Relaxed surfaces of PbSe4 (P1)

Miller indices refer to the conventional cell with roughly a = 4.8 Å, b = 4.2 Å, c = 21.8 Å, alpha = 84.5°, beta = 84.1°, gamma = 90.0°. A slab's termination, or an adsorbate's site, needn't be the most stable one. Unless it was free, the lattice is the bulk crystal's, which may come from another functional.

A (001) slab (3 Pb and 12 Se atoms), relaxed in r2SCAN+rVV10 with the first 8 atoms held:
15
Lattice="4.1442 0 0 0.0841 4.801 0 0 0 33.4115" pbc="T T F"
Se 2.618 2.399 12.159
Se 4.102 0.741 13.047
Se 0.295 2.461 15.74
Pb 2.375 4.417 15.731
Pb 0.225 2.083 18.71
Se 2.39 4.769 18.724
Se 0.297 2.468 21.684
Pb 2.375 4.423 21.708
Se 1.945 4.194 7.212
Se 0.48 2.566 8.084
Se 1.943 0.927 8.997
Se 4.1 3.985 11.233
Se 4.115 0.817 24.389
Se 2.635 2.475 25.289
Se 4.095 4.069 26.197

A (001) slab (3 Pb and 12 Se atoms), relaxed in r2SCAN+rVV10 with the first 9 atoms held:
15
Lattice="4.1442 0 0 0.0841 4.801 0 0 0 33.7468" pbc="T T F"
Se 0.295 2.461 11.719
Pb 2.375 4.417 11.71
Pb 0.225 2.083 14.689
Se 2.39 4.769 14.702
Se 0.297 2.468 17.663
Pb 2.375 4.423 17.687
Se 4.094 0.865 20.368
Se 2.598 2.518 21.231
Se 4.068 4.102 22.18
Se 4.078 4.052 7.212
Se 2.619 2.457 8.12
Se 4.101 0.8 9.019
Se 3.811 1.642 24.76
Se 2.34 0.021 25.678
Se 3.88 3.174 26.537
